Relaxed surfaces of LaPrFeN2 (Pnma)

Miller indices refer to the conventional cell with roughly a = 7.5 Å, b = 3.8 Å, c = 12.3 Å. A slab's termination, or an adsorbate's site, needn't be the most stable one. Unless it was free, the lattice is the bulk crystal's, which may come from another functional.

A (210) slab (16 Fe, 16 La, 32 N and 16 Pr atoms, net moment 38.2 μB), relaxed in r2SCAN:
80
Lattice="10.6265 0 0 0 12.2734 0 0 0 23.6321" pbc="T T F"
Pr 0.009 1.212 7.942
La 5.304 1.196 7.866
Fe 2.658 3.074 7.866
Fe 7.971 3.063 7.866
Pr 5.322 4.925 7.942
La 10.617 4.94 7.866
La 2.678 7.331 7.871
Pr 7.948 7.35 7.934
N 10.616 7.328 7.949
Fe 5.312 9.207 7.864
Fe 10.625 9.204 7.864
Pr 2.634 11.06 7.934
N 5.303 11.082 7.949
La 7.992 11.079 7.871
N 2.65 1.201 7.96
N 7.982 1.191 7.951
N 2.669 4.946 7.951
N 7.964 4.936 7.96
N 5.316 7.337 7.957
N 0.003 11.073 7.957
N 5.326 1.194 10.388
N 10.618 1.195 10.401
N 0.013 4.942 10.388
N 5.305 4.942 10.401
N 2.668 7.324 10.394
N 7.957 7.34 10.391
N 2.643 11.071 10.391
N 7.982 11.086 10.394
La 2.66 1.294 10.507
Pr 7.97 1.286 10.501
Fe 0.002 3.072 10.457
Fe 5.315 3.064 10.457
La 7.974 4.843 10.507
Pr 2.657 4.851 10.501
La 0.011 7.427 10.502
Pr 5.303 7.426 10.504
Fe 2.656 9.195 10.455
Fe 7.97 9.215 10.455
La 5.324 10.983 10.502
Pr 10.616 10.984 10.504
Pr 5.328 1.289 13.128
La 10.621 1.291 13.13
Pr 0.015 4.847 13.128
La 5.307 4.846 13.13
Pr 2.661 7.422 13.131
La 7.971 7.431 13.125
La 2.658 10.979 13.125
Pr 7.975 10.988 13.131
N 2.675 1.203 13.241
N 7.963 1.187 13.238
Fe 2.662 3.079 13.177
Fe 7.975 3.058 13.177
N 2.65 4.95 13.238
N 7.988 4.934 13.241
N 0.013 7.332 13.231
N 5.305 7.331 13.244
Fe 0.003 9.209 13.176
Fe 5.316 9.201 13.176
N 5.326 11.078 13.231
N 10.619 11.079 13.244
N 0.015 1.191 15.683
Pr 2.683 1.213 15.698
N 5.315 1.2 15.675
N 0.002 4.936 15.675
N 5.328 4.945 15.683
Pr 7.997 4.923 15.698
N 2.649 7.328 15.681
N 7.981 7.337 15.672
Pr 10.622 7.349 15.69
N 2.668 11.073 15.672
Pr 5.309 11.061 15.69
N 7.962 11.082 15.681
La 7.953 1.195 15.761
Fe 0.006 3.067 15.768
Fe 5.319 3.07 15.768
La 2.64 4.942 15.761
La 5.327 7.333 15.767
Fe 2.66 9.2 15.767
Fe 7.973 9.211 15.767
La 0.014 11.077 15.767

A (001) slab (4 Fe, 4 La, 8 N and 4 Pr atoms, net moment 8.5 μB), relaxed in r2SCAN:
20
Lattice="3.7554 0 0 0 7.5174 0 0 0 25.5271" pbc="T T F"
La 0.939 0.938 7.778
N 2.817 2.803 7.812
N 2.817 6.587 7.815
Pr 0.939 4.698 7.875
Fe 2.817 2.808 9.653
Fe 2.817 6.586 9.657
Pr 0.939 0.93 11.473
La 0.939 4.707 11.494
N 2.817 2.804 11.551
N 2.817 6.588 11.555
N 0.939 0.93 13.972
La 2.817 2.81 14.033
N 0.939 4.713 13.976
Pr 2.817 6.587 14.054
Fe 0.939 0.932 15.87
Fe 0.939 4.709 15.874
N 0.939 0.93 17.712
Pr 2.817 2.819 17.653
N 0.939 4.714 17.715
La 2.817 6.579 17.749

A (110) slab (16 Fe, 16 La, 32 N and 16 Pr atoms, net moment 36.7 μB), relaxed in r2SCAN:
80
Lattice="8.4032 0 0 0 12.2734 0 0 0 28.2477" pbc="T T F"
La 3.644 7.202 7.822
Fe 3.636 3.069 7.87
Pr 3.597 11.177 7.882
N 3.556 1.219 8.064
N 3.532 4.937 8.051
N 1.361 7.32 8.726
Fe 1.32 9.202 8.672
N 1.345 11.088 8.748
Pr 1.242 1.282 8.837
La 1.2 4.866 8.751
La 7.221 11.083 9.523
Fe 7.154 3.062 9.586
Pr 7.201 7.352 9.593
N 7.203 1.194 9.669
N 7.182 4.935 9.674
N 4.643 7.318 10.127
N 4.618 11.073 10.127
Fe 4.64 9.197 10.184
La 4.651 1.288 10.294
Pr 4.645 4.851 10.302
N 2.08 1.201 11.186
Fe 2.1 3.072 11.24
N 2.095 4.933 11.179
La 2.127 7.414 11.201
Pr 2.105 10.988 11.215
N 7.944 7.339 11.929
N 7.971 11.084 11.93
Fe 7.968 9.214 11.985
Pr 7.975 1.291 12.081
La 7.963 4.838 12.073
La 5.469 11.002 12.845
N 5.466 1.195 12.928
Fe 5.439 3.07 12.913
N 5.435 4.944 12.91
Pr 5.451 7.411 12.858
La 2.943 1.272 13.703
Pr 2.952 4.861 13.704
N 2.953 7.323 13.674
Fe 2.938 9.202 13.676
N 2.938 11.079 13.662
La 0.42 7.409 14.544
Pr 0.411 10.998 14.544
N 0.409 1.186 14.574
Fe 0.425 3.065 14.572
N 0.425 4.942 14.586
N 6.299 7.332 15.32
Fe 6.327 9.207 15.335
N 6.331 11.081 15.337
Pr 6.315 1.274 15.39
La 6.296 4.865 15.402
Pr 3.791 7.428 16.167
La 3.803 10.975 16.174
N 3.822 1.203 16.319
Fe 3.797 3.077 16.263
N 3.795 4.947 16.318
La 1.236 1.277 17.046
Pr 1.257 4.851 17.033
Fe 1.262 9.209 17.007
N 1.282 7.337 17.061
N 1.267 11.07 17.068
Pr 7.12 10.988 17.946
La 7.114 7.424 17.954
N 7.123 1.182 18.121
Fe 7.126 3.06 18.064
N 7.147 4.936 18.121
N 4.563 7.33 18.578
N 4.584 11.071 18.573
Pr 4.565 1.215 18.655
La 4.545 4.946 18.725
Fe 4.611 9.199 18.662
Pr 2.12 7.419 19.411
N 2.001 1.183 19.522
N 2.018 4.951 19.499
La 2.162 11.003 19.497
Fe 2.042 3.065 19.576
N 8.21 7.356 20.183
N 8.234 11.074 20.196
La 8.122 1.065 20.426
Pr 8.169 5.04 20.366
Fe 8.129 9.206 20.378
